Relaxed structures from a DFT study of Be on Al's site at the I1 stacking fault on (0001) in AlN (P63mc)

They can include metastable forms and reference structures, such as a clean host or a free molecule. Learned potentials proposed many of the starting structures, and made any amorphous part.

A guest at one site (Al131BeN132, charge -1), relaxed in r2SCAN:
264
Lattice="9.3213 -5.3817 0 0 10.7633 0 -1.5536 0.8969 27.4203" pbc="T T T"
N 4.661 -2.691 1.873
N 7.768 -2.691 1.873
N 0.001 0 1.874
N 3.108 0 1.873
N 6.215 0 1.873
N 1.554 2.691 1.874
N 4.661 2.69 1.873
N 7.768 2.691 1.873
N 0 5.382 1.874
N 3.108 5.381 1.873
N 6.215 5.382 1.874
N 1.554 8.072 1.873
Al 7.768 -4.485 2.464
Al 3.108 -1.794 2.465
Al 6.215 -1.794 2.465
Al 1.554 0.897 2.465
Al 4.661 0.897 2.465
Al 7.768 0.897 2.464
Al 0 3.588 2.464
Al 3.108 3.588 2.465
Al 6.215 3.588 2.464
Al 1.554 6.278 2.464
Al 4.661 6.278 2.464
Al 0 8.969 2.465
N 7.768 -4.485 4.365
N 3.108 -1.794 4.365
N 6.215 -1.794 4.365
N 1.554 0.897 4.365
N 4.661 0.897 4.365
N 7.768 0.897 4.365
N 0 3.588 4.365
N 3.108 3.588 4.365
N 6.215 3.588 4.365
N 1.554 6.278 4.365
N 4.661 6.278 4.365
N 0 8.969 4.365
Al 4.661 -2.691 4.96
Al 7.768 -2.691 4.96
Al 0 0 4.96
Al 3.108 0 4.96
Al 6.215 0 4.96
Al 1.554 2.691 4.96
Al 4.661 2.691 4.96
Al 7.768 2.69 4.96
Al 0 5.382 4.96
Al 3.108 5.382 4.96
Al 6.214 5.381 4.96
Al 1.554 8.072 4.96
N 4.661 -2.691 6.858
N 7.768 -2.691 6.858
N 0 0 6.857
N 3.108 0 6.857
N 6.215 0 6.858
N 1.554 2.691 6.857
N 4.661 2.691 6.858
N 7.768 2.69 6.858
N 0 5.382 6.858
N 3.108 5.382 6.858
N 6.214 5.381 6.858
N 1.554 8.072 6.858
Al 7.768 -4.485 7.457
Al 3.108 -1.794 7.457
Al 6.215 -1.794 7.458
Al 1.554 0.897 7.456
Al 4.661 0.897 7.457
Al 7.768 0.897 7.458
Al 0 3.588 7.457
Al 3.108 3.588 7.457
Al 6.215 3.588 7.458
Al 1.554 6.278 7.458
Al 4.661 6.278 7.458
Al 0 8.969 7.457
N 7.768 -4.485 9.351
N 3.107 -1.795 9.351
N 6.214 -1.794 9.354
N 1.554 0.897 9.35
N 4.662 0.897 9.351
N 7.768 0.897 9.354
N 0 3.588 9.351
N 3.108 3.588 9.351
N 6.215 3.588 9.354
N 1.554 6.278 9.354
N 4.661 6.278 9.354
N 0.001 8.969 9.351
Al 4.66 -2.691 9.957
Al 7.768 -2.691 9.956
Al 0 0 9.954
Al 3.108 0 9.954
Al 6.214 0 9.957
Al 1.554 2.691 9.954
Al 4.661 2.69 9.956
Al 7.769 2.691 9.957
Al 0 5.38 9.957
Al 3.108 5.38 9.957
Al 6.216 5.382 9.957
Al 1.554 8.072 9.956
N 7.768 -2.691 11.848
N 0 -0.001 11.844
N 3.108 -0.001 11.844
N 1.554 2.691 11.844
N 4.661 2.691 11.848
N 1.554 8.072 11.848
N 4.659 -2.691 11.85
N 6.213 0.001 11.85
N 7.77 2.691 11.85
N 0 5.379 11.85
N 3.108 5.379 11.85
N 6.216 5.383 11.85
Al 7.773 -4.484 12.459
Al 3.104 -1.791 12.459
Al 6.215 -1.794 12.454
Al 1.554 0.897 12.452
Al 4.656 0.898 12.459
Al 7.768 0.897 12.455
Al 0.002 3.583 12.459
Al 3.106 3.583 12.459
Al 6.215 3.587 12.454
Al 1.554 6.278 12.454
Al 4.661 6.278 12.455
Al 0.004 8.973 12.458
N 1.554 0.897 14.335
N 7.775 -4.485 14.359
N 3.104 -1.789 14.359
N 6.217 -1.795 14.356
N 4.655 0.897 14.359
N 7.768 0.897 14.359
N 0.004 3.582 14.359
N 3.104 3.582 14.359
N 6.213 3.586 14.356
N 1.554 6.28 14.356
N 4.661 6.278 14.359
N 0.004 8.975 14.359
Al 6.222 -3.591 14.971
Al 1.554 -0.87 15.007
Al 4.66 -0.897 14.97
Al 7.775 -0.902 14.971
Al 0.024 1.78 15.008
Al 3.084 1.78 15.007
Al 6.207 1.791 14.971
Al 1.554 4.483 14.97
Al 4.655 4.479 14.971
Al 7.77 4.485 14.97
Al 0.002 7.183 14.971
Al 3.106 7.183 14.971
N 6.224 -3.594 16.862
N 4.668 -0.901 16.859
N 7.778 -0.902 16.862
N 1.554 -0.845 16.881
N 0.045 1.768 16.881
N 3.063 1.768 16.881
N 6.205 1.788 16.862
N 1.554 4.492 16.859
N 4.651 4.479 16.862
N 7.762 4.481 16.859
N 0 7.186 16.862
N 3.108 7.186 16.862
Al 7.811 -4.483 17.445
Al 3.084 -1.758 17.445
Al 6.218 -1.796 17.447
Al 4.618 0.899 17.445
Al 7.768 0.897 17.447
Al 0.02 3.55 17.445
Al 3.088 3.55 17.445
Al 6.211 3.585 17.447
Al 1.554 6.283 17.447
Al 4.661 6.278 17.447
Al 0.023 9.005 17.445
Be 1.554 0.897 17.475
N 3.111 -1.795 19.348
N 6.216 -1.795 19.348
N 1.554 0.897 19.304
N 4.663 0.894 19.348
N 7.768 0.897 19.348
N 0.002 3.591 19.348
N 3.106 3.591 19.348
N 6.213 3.586 19.348
N 1.554 6.281 19.348
N 4.661 6.278 19.348
N 7.766 6.276 19.348
N -0.003 8.969 19.348
Al 6.219 -3.59 19.926
Al 1.554 -0.868 19.891
Al 4.66 -0.896 19.926
Al 7.772 -0.9 19.926
Al 0.025 1.779 19.892
Al 3.082 1.779 19.891
Al 6.21 1.791 19.926
Al 1.554 4.483 19.926
Al 4.657 4.482 19.926
Al 7.769 4.485 19.925
Al 0.001 7.181 19.926
Al 3.107 7.181 19.926
N 6.214 -3.588 21.832
N 1.554 -0.897 21.82
N 4.662 -0.898 21.832
N 7.768 -0.897 21.832
N 0 1.794 21.82
N 3.107 1.794 21.82
N 6.215 1.794 21.832
N 1.554 4.486 21.832
N 4.661 4.485 21.832
N 7.767 4.484 21.832
N 0 7.175 21.832
N 3.108 7.175 21.832
Al 7.773 -4.483 22.405
Al 3.103 -1.791 22.405
Al 6.214 -1.794 22.412
Al 1.554 0.897 22.396
Al 4.656 0.899 22.405
Al 7.768 0.897 22.412
Al 0.001 3.583 22.405
Al 3.107 3.583 22.405
Al 6.215 3.588 22.412
Al 1.554 6.278 22.412
Al 4.661 6.278 22.412
Al 0.004 8.972 22.405
N 7.769 -4.485 24.315
N 3.107 -1.794 24.315
N 6.215 -1.794 24.318
N 1.554 0.897 24.311
N 4.661 0.897 24.315
N 7.768 0.897 24.318
N 0 3.587 24.315
N 3.108 3.587 24.315
N 6.214 3.588 24.318
N 1.554 6.279 24.318
N 4.661 6.278 24.318
N 0.001 8.97 24.315
Al 6.216 -3.588 24.899
Al 1.554 -0.896 24.896
Al 4.66 -0.897 24.898
Al 7.769 -0.898 24.899
Al 0.002 1.793 24.896
Al 3.106 1.793 24.896
Al 6.214 1.793 24.899
Al 1.554 4.484 24.898
Al 4.66 4.484 24.899
Al 7.769 4.485 24.898
Al 0 7.177 24.899
Al 3.107 7.177 24.899
N 6.215 -3.588 26.805
N 1.554 -0.897 26.803
N 4.661 -0.897 26.804
N 7.769 -0.897 26.805
N 0.001 1.794 26.803
N 3.107 1.794 26.803
N 6.214 1.794 26.805
N 1.554 4.484 26.804
N 4.661 4.484 26.805
N 7.768 4.485 26.804
N 0 7.176 26.805
N 3.108 7.176 26.805
Al 3.107 -1.794 27.391
Al 6.215 -1.794 27.391
Al -1.553 0.897 27.391
Al 1.554 0.897 27.39
Al 4.661 0.897 27.391
Al 7.768 0.897 27.391
Al 0.001 3.587 27.391
Al 3.107 3.587 27.391
Al 6.215 3.588 27.391
Al 1.554 6.278 27.391
Al 4.661 6.278 27.391
Al 0.001 8.97 27.391

A guest at one site (Al131BeN132, charge -1), relaxed in r2SCAN:
264
Lattice="9.3213 -5.3817 0 0 10.7633 0 -1.5536 0.8969 27.4203" pbc="T T T"
N 4.661 -2.691 1.884
N 7.767 -2.69 1.884
N 0 0 1.872
N 3.107 0 1.872
N 6.215 0 1.884
N 1.554 2.691 1.872
N 4.662 2.692 1.884
N 7.767 2.691 1.884
N 0 5.383 1.884
N 3.107 5.383 1.884
N 6.214 5.382 1.884
N 1.554 8.071 1.884
Al 1.554 0.897 2.448
Al 7.772 -4.487 2.457
Al 3.107 -1.789 2.457
Al 6.214 -1.794 2.464
Al 4.656 0.895 2.457
Al 7.768 0.897 2.464
Al 0.004 3.585 2.457
Al 3.103 3.585 2.457
Al 6.214 3.588 2.464
Al 1.554 6.279 2.464
Al 4.661 6.279 2.464
Al 0 8.975 2.457
N 7.768 -4.485 4.366
N 3.107 -1.793 4.366
N 6.214 -1.794 4.37
N 1.554 0.897 4.363
N 4.66 0.897 4.366
N 7.768 0.897 4.37
N 0 3.588 4.366
N 3.107 3.588 4.366
N 6.214 3.588 4.37
N 1.554 6.279 4.37
N 4.661 6.279 4.37
N 0 8.97 4.366
Al 7.769 -2.691 4.949
Al 0.001 0.001 4.948
Al 3.106 0.001 4.948
Al 1.554 2.69 4.948
Al 4.66 2.691 4.949
Al 1.554 8.074 4.949
Al 4.66 -2.69 4.951
Al 6.213 0.001 4.951
Al 7.769 2.692 4.951
Al 0 5.381 4.951
Al 3.107 5.381 4.951
Al 6.215 5.382 4.951
N 4.66 -2.69 6.856
N 7.768 -2.691 6.855
N 0 0 6.855
N 3.107 0 6.855
N 6.214 0 6.856
N 1.554 2.691 6.855
N 4.66 2.691 6.855
N 7.768 2.691 6.856
N 0 5.382 6.856
N 3.107 5.382 6.856
N 6.214 5.382 6.856
N 1.554 8.073 6.855
Al 7.768 -4.484 7.442
Al 3.107 -1.793 7.442
Al 6.214 -1.794 7.442
Al 1.554 0.897 7.442
Al 4.66 0.897 7.442
Al 7.768 0.897 7.443
Al 0 3.588 7.442
Al 3.107 3.588 7.442
Al 6.214 3.588 7.442
Al 1.554 6.279 7.442
Al 4.661 6.279 7.443
Al 0 8.97 7.442
N 7.768 -4.485 9.345
N 3.107 -1.793 9.345
N 6.214 -1.794 9.345
N 1.554 0.897 9.345
N 4.661 0.897 9.345
N 7.768 0.897 9.345
N 0 3.588 9.345
N 3.107 3.588 9.345
N 6.214 3.588 9.345
N 1.554 6.279 9.345
N 4.661 6.279 9.345
N 0 8.97 9.345
Al 4.661 -2.691 9.936
Al 7.768 -2.691 9.936
Al 0 0 9.936
Al 3.107 0 9.936
Al 6.214 0 9.936
Al 1.554 2.691 9.936
Al 4.661 2.691 9.936
Al 7.768 2.691 9.936
Al 0 5.382 9.936
Al 3.107 5.382 9.936
Al 6.214 5.382 9.936
Al 1.554 8.073 9.936
N 4.661 -2.691 11.837
N 7.768 -2.691 11.836
N 0 0 11.836
N 3.107 0 11.837
N 6.214 0 11.837
N 1.554 2.691 11.836
N 4.661 2.691 11.837
N 7.768 2.691 11.837
N 0 5.382 11.837
N 3.107 5.382 11.837
N 6.214 5.382 11.837
N 1.554 8.073 11.837
Al 7.768 -4.485 12.432
Al 3.107 -1.794 12.432
Al 6.214 -1.794 12.432
Al 1.554 0.897 12.432
Al 4.661 0.897 12.432
Al 7.768 0.897 12.432
Al 0 3.588 12.432
Al 3.107 3.588 12.432
Al 6.214 3.588 12.432
Al 1.554 6.279 12.432
Al 4.66 6.279 12.432
Al 0 8.97 12.432
N 7.767 -4.485 14.341
N 3.108 -1.794 14.342
N 6.214 -1.793 14.341
N 1.554 0.897 14.341
N 4.661 0.897 14.342
N 7.768 0.898 14.342
N 0 3.588 14.341
N 3.107 3.588 14.341
N 6.214 3.588 14.342
N 1.554 6.279 14.342
N 4.66 6.279 14.342
N 0 8.969 14.341
Al 6.214 -3.587 14.952
Al 1.554 -0.897 14.952
Al 4.661 -0.897 14.954
Al 7.767 -0.897 14.952
Al 0 1.794 14.951
Al 3.107 1.794 14.952
Al 6.214 1.794 14.954
Al 1.554 4.485 14.952
Al 4.661 4.485 14.954
Al 7.768 4.485 14.952
Al 0 7.176 14.954
Al 3.107 7.176 14.954
N 6.214 -3.587 16.846
N 1.553 -0.898 16.846
N 4.66 -0.897 16.849
N 7.767 -0.896 16.846
N 0 1.794 16.843
N 3.108 1.795 16.846
N 6.214 1.794 16.849
N 1.554 4.485 16.846
N 4.661 4.485 16.849
N 7.768 4.484 16.846
N 0 7.175 16.849
N 3.107 7.176 16.849
Al 7.768 -4.484 17.447
Al 1.554 0.897 17.447
Al 0 3.588 17.447
Al 3.106 -1.793 17.452
Al 6.215 -1.794 17.451
Al 4.66 0.898 17.452
Al 7.768 0.896 17.452
Al 3.107 3.588 17.451
Al 6.215 3.588 17.452
Al 1.554 6.278 17.452
Al 4.662 6.279 17.452
Al 0 8.97 17.451
N 7.768 -4.485 19.335
N 3.106 -1.793 19.345
N 6.215 -1.794 19.344
N 1.554 0.897 19.335
N 4.66 0.898 19.345
N 7.768 0.896 19.345
N 0 3.588 19.335
N 3.106 3.587 19.344
N 6.216 3.589 19.345
N 1.554 6.277 19.345
N 4.662 6.28 19.345
N 0 8.971 19.344
Al 4.661 -0.897 19.948
Al 0 1.794 19.945
Al 6.214 1.794 19.949
Al 4.66 4.485 19.948
Al 0 7.176 19.948
Al 3.107 7.176 19.949
Al 6.22 -3.59 19.953
Al 1.552 -0.891 19.953
Al 7.772 -0.901 19.953
Al 3.102 1.792 19.953
Al 1.549 4.481 19.953
Al 7.769 4.491 19.953
N 6.222 -3.589 21.842
N 1.551 -0.89 21.842
N 4.66 -0.896 21.839
N 7.773 -0.903 21.842
N 0 1.794 21.819
N 3.1 1.793 21.842
N 6.214 1.794 21.842
N 1.549 4.479 21.842
N 4.662 4.485 21.839
N 7.771 4.492 21.842
N 0 7.174 21.839
N 3.107 7.176 21.842
Al 3.101 -1.789 22.442
Al 6.216 -1.795 22.442
Al 4.654 0.9 22.442
Al 7.769 0.889 22.442
Al 3.105 3.587 22.442
Al 6.22 3.593 22.442
Al 1.552 6.271 22.442
Al 4.668 6.281 22.442
Al 0 8.972 22.442
Al 7.791 -4.471 22.482
Al 1.53 0.911 22.482
Al 0 3.561 22.483
N 3.098 -1.789 24.334
N 6.208 -1.79 24.331
N 4.652 0.903 24.334
N 7.768 0.886 24.334
N 3.114 3.592 24.331
N 6.224 3.593 24.334
N 1.554 6.268 24.334
N 4.67 6.285 24.334
N 0 8.962 24.331
N 7.813 -4.459 24.355
N 1.509 0.923 24.355
N 0 3.536 24.355
Al 6.257 -3.589 24.918
Al 1.534 -0.859 24.918
Al 4.657 -0.895 24.92
Al 7.791 -0.932 24.918
Be 0 1.794 24.95
Al 3.065 1.792 24.918
Al 6.214 1.794 24.92
Al 1.531 4.449 24.918
Al 4.665 4.487 24.92
Al 7.788 4.522 24.918
Al 0 7.171 24.92
Al 3.107 7.176 24.92
N 6.212 -3.585 26.821
N 4.659 -0.896 26.82
N 7.764 -0.896 26.821
N 0 1.794 26.777
N 3.11 1.797 26.821
N 6.214 1.794 26.82
N 1.557 4.486 26.821
N 4.663 4.486 26.82
N 7.769 4.482 26.821
N 0 7.174 26.82
N 3.107 7.176 26.82
N 1.552 9.863 26.821
Al 3.103 -1.791 27.398
Al 6.215 -1.794 27.398
Al -1.529 0.912 27.364
Al 1.529 0.912 27.364
Al 4.656 0.9 27.399
Al 0 3.559 27.364
Al 3.106 3.587 27.398
Al 6.219 3.591 27.399
Al -1.553 6.274 27.398
Al 1.553 6.274 27.398
Al 4.665 6.281 27.399
Al 0 8.971 27.398

A guest at one site (Al131BeN132, charge -1), relaxed in r2SCAN:
264
Lattice="9.3213 -5.3817 0 0 10.7633 0 -1.5536 0.8969 27.4203" pbc="T T T"
Be 0.001 0 0.02
N 0.001 0 1.847
N 4.663 -2.692 1.891
N 7.769 -2.687 1.891
N 3.11 -0.003 1.891
N 6.215 0 1.891
N 1.553 2.694 1.891
N 4.659 2.69 1.891
N 7.765 2.69 1.891
N 0.001 5.384 1.891
N 3.108 5.382 1.891
N 6.212 5.379 1.891
N 1.558 8.072 1.891
Al 7.793 -4.499 2.435
Al 1.529 0.883 2.435
Al 0.001 8.998 2.435
Al 3.106 -1.793 2.469
Al 6.219 -1.797 2.469
Al 4.657 0.895 2.469
Al 7.769 0.902 2.469
Al 0.001 3.586 2.469
Al 3.103 3.585 2.469
Al 6.216 3.589 2.469
Al 1.554 6.284 2.469
Al 4.666 6.276 2.469
N 7.768 -4.485 4.363
N 3.109 -1.795 4.375
N 6.214 -1.793 4.375
N 1.554 0.897 4.363
N 4.662 0.897 4.375
N 7.768 0.896 4.375
N 0.001 3.589 4.375
N 3.108 3.588 4.375
N 6.213 3.587 4.375
N 1.554 6.278 4.375
N 4.66 6.279 4.375
N 0.001 8.97 4.363
Al 7.769 -2.696 4.947
Al 0.001 0 4.939
Al 3.103 0.002 4.947
Al 1.554 2.686 4.947
Al 7.772 2.694 4.947
Al 6.219 5.384 4.947
Al 1.55 8.075 4.947
Al 4.661 -2.691 4.955
Al 6.215 0 4.955
Al 4.661 2.691 4.955
Al 0.001 5.382 4.955
Al 3.108 5.382 4.955
N 4.661 -2.691 6.861
N 7.768 -2.691 6.857
N 0.001 0 6.854
N 3.107 0 6.857
N 6.215 0 6.861
N 1.554 2.69 6.857
N 4.661 2.691 6.861
N 7.769 2.691 6.857
N 0.001 5.382 6.861
N 3.108 5.382 6.861
N 6.215 5.382 6.857
N 1.554 8.073 6.857
Al 7.77 -4.485 7.439
Al 3.107 -1.793 7.44
Al 6.216 -1.795 7.442
Al 1.553 0.896 7.439
Al 4.66 0.896 7.442
Al 7.768 0.898 7.442
Al 0.001 3.587 7.44
Al 3.107 3.587 7.442
Al 6.216 3.588 7.44
Al 1.554 6.28 7.442
Al 4.662 6.278 7.442
Al 0.001 8.971 7.439
N 7.769 -4.485 9.345
N 3.107 -1.794 9.346
N 6.215 -1.794 9.347
N 1.554 0.897 9.345
N 4.661 0.897 9.347
N 7.768 0.897 9.347
N 0.001 3.588 9.346
N 3.107 3.588 9.347
N 6.215 3.588 9.346
N 1.554 6.279 9.347
N 4.661 6.278 9.347
N 0.001 8.97 9.345
Al 4.661 -2.691 9.933
Al 7.769 -2.691 9.933
Al 0.001 0 9.932
Al 3.107 0 9.933
Al 6.215 0 9.933
Al 1.554 2.69 9.933
Al 4.661 2.691 9.933
Al 7.769 2.691 9.933
Al 0.001 5.382 9.933
Al 3.108 5.382 9.933
Al 6.215 5.382 9.933
Al 1.554 8.073 9.933
N 4.661 -2.691 11.836
N 7.768 -2.691 11.836
N 0.001 0 11.836
N 3.108 0 11.836
N 6.215 0 11.836
N 1.554 2.691 11.836
N 4.661 2.691 11.836
N 7.768 2.691 11.836
N 0.001 5.382 11.836
N 3.108 5.382 11.836
N 6.215 5.382 11.836
N 1.554 8.073 11.836
Al 7.768 -4.485 12.427
Al 3.108 -1.794 12.427
Al 6.215 -1.794 12.427
Al 1.554 0.897 12.427
Al 4.661 0.897 12.427
Al 7.768 0.897 12.427
Al 0.001 3.588 12.427
Al 3.108 3.588 12.427
Al 6.215 3.588 12.427
Al 1.554 6.279 12.427
Al 4.661 6.279 12.427
Al 0.001 8.97 12.427
N 7.768 -4.485 14.34
N 3.108 -1.794 14.34
N 6.215 -1.794 14.34
N 1.554 0.897 14.34
N 4.661 0.897 14.34
N 7.768 0.897 14.34
N 0.001 3.588 14.34
N 3.108 3.588 14.34
N 6.215 3.588 14.34
N 1.554 6.279 14.34
N 4.661 6.279 14.34
N 0.001 8.969 14.34
Al 6.215 -3.588 14.947
Al 1.554 -0.897 14.947
Al 4.661 -0.897 14.947
Al 7.768 -0.897 14.947
Al 0.001 1.794 14.947
Al 3.108 1.794 14.947
Al 6.215 1.794 14.947
Al 1.554 4.485 14.947
Al 4.661 4.485 14.947
Al 7.768 4.485 14.947
Al 0.001 7.175 14.947
Al 3.107 7.176 14.947
N 6.214 -3.587 16.843
N 1.554 -0.897 16.844
N 4.661 -0.897 16.844
N 7.768 -0.896 16.844
N 0.001 1.794 16.843
N 3.108 1.794 16.844
N 6.215 1.794 16.844
N 1.554 4.485 16.844
N 4.661 4.485 16.844
N 7.768 4.484 16.843
N 0.001 7.175 16.844
N 3.107 7.176 16.844
Al 7.768 -4.485 17.441
Al 3.108 -1.794 17.444
Al 6.215 -1.793 17.442
Al 1.554 0.897 17.442
Al 4.661 0.897 17.444
Al 7.768 0.897 17.444
Al 0.001 3.588 17.442
Al 3.108 3.588 17.444
Al 6.214 3.588 17.442
Al 1.554 6.279 17.444
Al 4.661 6.279 17.442
Al 0.001 8.969 17.442
N 7.768 -4.485 19.334
N 3.108 -1.794 19.339
N 6.215 -1.793 19.336
N 1.555 0.897 19.336
N 4.661 0.897 19.339
N 7.768 0.897 19.339
N 0 3.589 19.336
N 3.107 3.588 19.339
N 6.214 3.588 19.336
N 1.554 6.279 19.339
N 4.661 6.278 19.336
N 0.001 8.969 19.336
Al 6.215 -3.588 19.938
Al 1.554 -0.896 19.942
Al 4.662 -0.897 19.943
Al 7.768 -0.897 19.942
Al 0 1.794 19.938
Al 3.107 1.793 19.943
Al 6.215 1.795 19.943
Al 1.553 4.484 19.943
Al 4.662 4.485 19.942
Al 7.768 4.485 19.938
Al 0.001 7.177 19.943
Al 3.108 7.175 19.943
N 6.214 -3.588 21.826
N 1.553 -0.896 21.835
N 4.663 -0.897 21.835
N 7.768 -0.898 21.835
N 0.001 1.794 21.826
N 3.106 1.793 21.835
N 6.215 1.795 21.835
N 1.553 4.484 21.835
N 4.662 4.485 21.835
N 7.768 4.485 21.826
N 0.001 7.177 21.835
N 3.109 7.175 21.835
Al 7.768 -4.485 22.436
Al 3.107 -1.793 22.439
Al 6.216 -1.8 22.444
Al 1.548 0.899 22.444
Al 4.661 0.897 22.44
Al 7.768 0.897 22.439
Al -0.001 3.582 22.444
Al 3.108 3.588 22.439
Al 6.219 3.592 22.444
Al 1.554 6.279 22.44
Al 4.667 6.281 22.444
Al -0.004 8.974 22.444
N 7.768 -4.485 24.31
N 3.109 -1.794 24.33
N 6.217 -1.801 24.333
N 1.547 0.898 24.333
N 4.661 0.897 24.332
N 7.768 0.898 24.33
N -0.002 3.581 24.333
N 3.107 3.587 24.33
N 6.219 3.594 24.333
N 1.554 6.279 24.332
N 4.669 6.28 24.333
N -0.004 8.975 24.333
Al 1.552 -0.896 24.933
Al 4.667 -0.902 24.933
Al 7.768 -0.899 24.933
Al 3.1 1.791 24.933
Al 6.216 1.802 24.933
Al 1.548 4.48 24.933
Al 4.663 4.486 24.933
Al -0.001 7.183 24.933
Al 3.115 7.173 24.933
Al 6.238 -3.601 24.973
Al -0.023 1.78 24.973
Al 7.768 4.512 24.973
N 6.26 -3.613 26.846
N 1.56 -0.9 26.822
N 4.671 -0.902 26.825
N 7.768 -0.89 26.822
N -0.044 1.768 26.846
N 3.098 1.788 26.825
N 6.214 1.805 26.825
N 1.544 4.48 26.825
N 4.655 4.481 26.822
N 7.768 4.537 26.846
N 0.001 7.187 26.825
N 3.117 7.17 26.825
Al 3.111 -1.796 27.411
Al 6.234 -1.831 27.409
Al 1.512 0.899 27.409
Al 4.661 0.897 27.411
Al -0.019 3.55 27.409
Al 3.104 3.586 27.411
Al 6.237 3.624 27.409
Al -1.553 6.283 27.411
Al 1.554 6.279 27.411
Al 4.704 6.281 27.409
Al -0.022 9.005 27.409
